Relaxed structures: P-3m1 Cs2PtC2(10-10) on P63/mmc BN(0001)

3 cells of Cs2PtC2(10-10) on 16 of BN(0001), with [0001] along [11-20]; the film is strained by +2.5% and −3.7% in the plane and +0.3% along its normal. The learned potential PET-MAD placed the film on the substrate, for up to three pairs of terminations. DFT then relaxed up to 6 Å on each side of the interface, with the rest of the substrate held and the rest of the film rigid, and the same atoms of each slab alone.

The interface (96 B, 30 C, 30 Cs, 96 N and 15 Pt atoms), relaxed in r2SCAN+rVV10:
267
Lattice="5.0046 0 0 0 17.3364 0 0 0 56" pbc="T T F"
N 1.268 0.723 6.524
N 3.77 0.723 6.524
B 0.017 1.445 6.524
B 2.519 1.445 6.524
N 0.017 2.89 6.524
N 2.519 2.89 6.524
B 1.268 3.612 6.524
B 3.77 3.612 6.524
N 1.268 5.057 6.524
N 3.77 5.057 6.524
B 0.017 5.779 6.524
B 2.519 5.779 6.524
N 0.017 7.224 6.524
N 2.519 7.224 6.524
B 1.268 7.946 6.524
B 3.77 7.946 6.524
N 1.268 9.391 6.524
N 3.77 9.391 6.524
B 0.017 10.113 6.524
B 2.519 10.113 6.524
N 0.017 11.558 6.524
N 2.519 11.558 6.524
B 1.268 12.28 6.524
B 3.77 12.28 6.524
N 1.268 13.725 6.524
N 3.77 13.725 6.524
B 0.017 14.447 6.524
B 2.519 14.447 6.524
N 0.017 15.892 6.524
N 2.519 15.892 6.524
B 1.268 16.614 6.524
B 3.77 16.614 6.524
B 1.242 0.713 9.847
B 3.744 0.713 9.847
N 2.493 1.436 9.847
N 4.995 1.436 9.847
B 2.493 2.88 9.847
B 4.995 2.88 9.847
N 1.241 3.603 9.847
N 3.744 3.603 9.847
B 1.242 5.047 9.847
B 3.744 5.047 9.847
N 2.493 5.77 9.847
N 4.995 5.77 9.847
B 2.493 7.214 9.847
B 4.995 7.214 9.847
N 1.241 7.937 9.847
N 3.744 7.937 9.847
B 1.242 9.381 9.847
B 3.744 9.381 9.847
N 2.493 10.104 9.847
N 4.995 10.104 9.847
B 2.493 11.548 9.847
B 4.995 11.548 9.847
N 1.241 12.271 9.847
N 3.744 12.271 9.847
B 1.242 13.715 9.847
B 3.744 13.715 9.847
N 2.493 14.438 9.847
N 4.995 14.438 9.847
B 2.493 15.882 9.847
B 4.995 15.882 9.847
N 1.241 16.605 9.847
N 3.744 16.605 9.847
N 1.251 0.722 13.216
N 3.753 0.722 13.216
B 0 1.445 13.216
B 2.502 1.445 13.216
N 0 2.889 13.216
N 2.502 2.889 13.216
B 1.251 3.612 13.216
B 3.753 3.612 13.216
N 1.251 5.056 13.216
N 3.753 5.056 13.216
B 0 5.779 13.216
B 2.502 5.779 13.216
N 0 7.223 13.216
N 2.502 7.223 13.216
B 1.251 7.946 13.216
B 3.753 7.946 13.216
N 1.251 9.39 13.216
N 3.753 9.39 13.216
B 0 10.113 13.216
B 2.502 10.113 13.216
N 0 11.558 13.216
N 2.502 11.558 13.216
B 1.251 12.28 13.216
B 3.753 12.28 13.216
N 1.251 13.725 13.216
N 3.753 13.725 13.216
B 0 14.447 13.216
B 2.502 14.447 13.216
N 0 15.892 13.216
N 2.502 15.892 13.216
B 1.251 16.614 13.216
B 3.753 16.614 13.216
B 1.251 0.722 16.452
B 3.753 0.722 16.452
N 0 1.445 16.452
N 2.502 1.445 16.452
B 0 2.889 16.452
B 2.502 2.889 16.452
N 1.251 3.612 16.452
N 3.753 3.612 16.452
B 1.251 5.056 16.452
B 3.753 5.056 16.452
N 0 5.779 16.452
N 2.502 5.779 16.452
B 0 7.223 16.452
B 2.502 7.223 16.452
N 1.251 7.946 16.452
N 3.753 7.946 16.452
B 1.251 9.39 16.452
B 3.753 9.39 16.452
N 0 10.113 16.452
N 2.502 10.113 16.452
B 0 11.558 16.452
B 2.502 11.558 16.452
N 1.251 12.28 16.452
N 3.753 12.28 16.452
B 1.251 13.725 16.452
B 3.753 13.725 16.452
N 0 14.447 16.452
N 2.502 14.447 16.452
B 0 15.892 16.452
B 2.502 15.892 16.452
N 1.251 16.614 16.452
N 3.753 16.614 16.452
N 1.246 0.726 19.792
N 3.748 0.726 19.792
B 2.497 1.448 19.791
B 5 1.448 19.791
N 2.497 2.893 19.788
N 5 2.892 19.788
B 1.246 3.615 19.787
B 3.748 3.615 19.788
N 1.246 5.06 19.785
N 3.748 5.06 19.785
B 2.497 5.782 19.783
B 4.999 5.782 19.783
N 2.497 7.227 19.782
N 4.999 7.227 19.782
B 1.246 7.949 19.782
B 3.748 7.949 19.782
N 1.246 9.394 19.782
N 3.748 9.394 19.782
B 2.497 10.116 19.783
B 4.999 10.116 19.783
N 2.497 11.561 19.785
N 4.999 11.561 19.786
B 1.246 12.283 19.786
B 3.748 12.283 19.786
N 1.246 13.728 19.789
N 3.748 13.728 19.789
B 2.497 14.45 19.791
B 4.999 14.45 19.79
N 2.497 15.895 19.792
N 5 15.895 19.792
B 1.246 16.617 19.792
B 3.748 16.617 19.792
B 1.232 0.726 23.131
B 3.732 0.726 23.136
N 2.482 1.448 23.133
N 4.984 1.447 23.138
B 2.482 2.893 23.138
B 4.984 2.893 23.135
N 1.231 3.615 23.125
N 3.733 3.615 23.123
B 1.231 5.056 23.114
B 3.732 5.056 23.117
N 2.481 5.781 23.126
N 4.984 5.781 23.115
B 2.482 7.228 23.121
B 4.983 7.229 23.108
N 1.23 7.948 23.118
N 3.733 7.948 23.113
B 1.231 9.392 23.128
B 3.732 9.392 23.129
N 2.482 10.116 23.127
N 4.984 10.116 23.124
B 2.482 11.559 23.124
B 4.983 11.559 23.109
N 1.23 12.282 23.127
N 3.733 12.282 23.129
B 1.232 13.73 23.133
B 3.733 13.73 23.137
N 2.482 14.45 23.133
N 4.985 14.449 23.132
B 4.984 15.891 23.141
N 1.231 16.617 23.15
B 2.483 15.892 23.151
N 3.734 16.617 23.153
Cs 0.21 0.087 26.596
Cs 0.259 5.871 26.594
Cs 0.319 11.655 26.593
C 0.368 2.982 28.089
C 1.621 2.979 28.072
Pt 3.496 2.981 28.071
C 0.413 8.762 28.09
C 1.667 8.763 28.073
Pt 3.542 8.763 28.073
C 0.376 14.536 28.09
C 1.629 14.537 28.073
Pt 3.505 14.534 28.073
Cs 2.341 0.093 29.778
Cs 2.354 5.874 29.781
Cs 2.381 11.646 29.786
Cs 0.18 2.983 31.344
Cs 0.194 8.761 31.348
Cs 0.189 14.539 31.347
C 0.695 0.092 32.979
C 1.946 0.093 32.992
Pt 3.823 0.095 32.988
C 0.695 5.871 32.979
C 1.946 5.871 32.992
Pt 3.823 5.874 32.988
C 0.695 11.65 32.979
C 1.946 11.65 32.992
Pt 3.823 11.652 32.988
Cs 2.406 2.983 34.614
Cs 2.406 8.762 34.614
Cs 2.406 14.54 34.614
Cs 0.238 0.092 36.258
Cs 0.238 5.871 36.258
Cs 0.238 11.65 36.258
C 0.695 2.982 37.878
C 1.946 2.982 37.891
Pt 3.823 2.984 37.887
C 0.695 8.761 37.878
C 1.946 8.761 37.891
Pt 3.823 8.763 37.887
C 0.695 14.539 37.878
C 1.946 14.54 37.891
Pt 3.823 14.542 37.887
Cs 2.406 0.093 39.513
Cs 2.406 5.872 39.513
Cs 2.406 11.651 39.513
Cs 0.238 2.982 41.157
Cs 0.238 8.76 41.157
Cs 0.238 14.539 41.157
C 0.695 0.092 42.777
C 1.946 0.093 42.79
Pt 3.823 0.095 42.786
C 0.695 5.871 42.777
C 1.946 5.871 42.79
Pt 3.823 5.874 42.786
C 0.695 11.65 42.777
C 1.946 11.65 42.79
Pt 3.823 11.652 42.786
Cs 2.406 2.983 44.412
Cs 2.406 8.762 44.412
Cs 2.406 14.54 44.412
Cs 0.285 0.096 45.989
Cs 0.285 5.874 45.989
Cs 0.285 11.653 45.989
C 2.389 2.999 47.647
C 2.389 8.778 47.647
C 2.389 14.557 47.647
C 1.14 2.988 47.676
Pt 4.267 2.992 47.685
C 1.14 8.767 47.676
Pt 4.267 8.771 47.685
C 1.14 14.546 47.676
Pt 4.267 14.55 47.685
Cs 2.361 0.116 49.241
Cs 2.361 5.894 49.241
Cs 2.361 11.673 49.241

The strained slab of P-3m1 Cs2PtC2(10-10) alone (30 C, 30 Cs and 15 Pt atoms), relaxed in r2SCAN+rVV10:
75
Lattice="5.0046 0 0 0 17.3364 0 0 0 35.84" pbc="T T F"
Cs 0.058 0.105 6.629
Cs 0.058 5.883 6.629
Cs 0.058 11.662 6.629
C 0.045 2.995 8.124
C 1.298 2.995 8.108
Pt 3.175 2.994 8.106
C 0.045 8.774 8.124
C 1.299 8.774 8.108
Pt 3.175 8.773 8.106
C 0.045 14.552 8.124
C 1.298 14.553 8.108
Pt 3.175 14.552 8.106
Cs 2.211 0.107 9.822
Cs 2.211 5.886 9.822
Cs 2.211 11.664 9.822
Cs 0.053 2.998 11.357
Cs 0.053 8.776 11.357
Cs 0.053 14.555 11.357
C 0.617 0.108 13.007
C 1.868 0.109 13.019
Pt 3.745 0.111 13.015
C 0.617 5.887 13.007
C 1.868 5.888 13.019
Pt 3.745 5.89 13.015
C 0.617 11.666 13.007
C 1.868 11.666 13.019
Pt 3.745 11.669 13.015
Cs 2.327 2.999 14.641
Cs 2.327 8.778 14.641
Cs 2.327 14.557 14.641
Cs 0.16 0.108 16.285
Cs 0.16 5.887 16.285
Cs 0.16 11.666 16.285
C 0.617 2.998 17.906
C 1.868 2.998 17.918
Pt 3.745 3 17.914
C 0.617 8.777 17.906
C 1.868 8.777 17.918
Pt 3.745 8.779 17.914
C 0.617 14.556 17.906
C 1.868 14.556 17.918
Pt 3.745 14.558 17.914
Cs 2.327 0.11 19.54
Cs 2.327 5.888 19.54
Cs 2.327 11.667 19.54
Cs 0.16 2.998 21.184
Cs 0.16 8.777 21.184
Cs 0.16 14.555 21.184
C 0.617 0.108 22.805
C 1.868 0.109 22.817
Pt 3.745 0.111 22.813
C 0.617 5.887 22.805
C 1.868 5.888 22.817
Pt 3.745 5.89 22.813
C 0.617 11.666 22.805
C 1.868 11.666 22.817
Pt 3.745 11.669 22.813
Cs 2.327 2.999 24.439
Cs 2.327 8.778 24.439
Cs 2.327 14.557 24.439
Cs 0.207 0.112 26.016
Cs 0.207 5.891 26.016
Cs 0.207 11.669 26.016
C 1.062 3.004 27.703
C 2.311 3.015 27.674
Pt 4.189 3.008 27.713
C 1.062 8.783 27.703
C 2.311 8.794 27.674
Pt 4.189 8.787 27.713
C 1.062 14.562 27.703
C 2.311 14.573 27.674
Pt 4.189 14.566 27.713
Cs 2.282 0.132 29.269
Cs 2.282 5.91 29.269
Cs 2.282 11.689 29.269
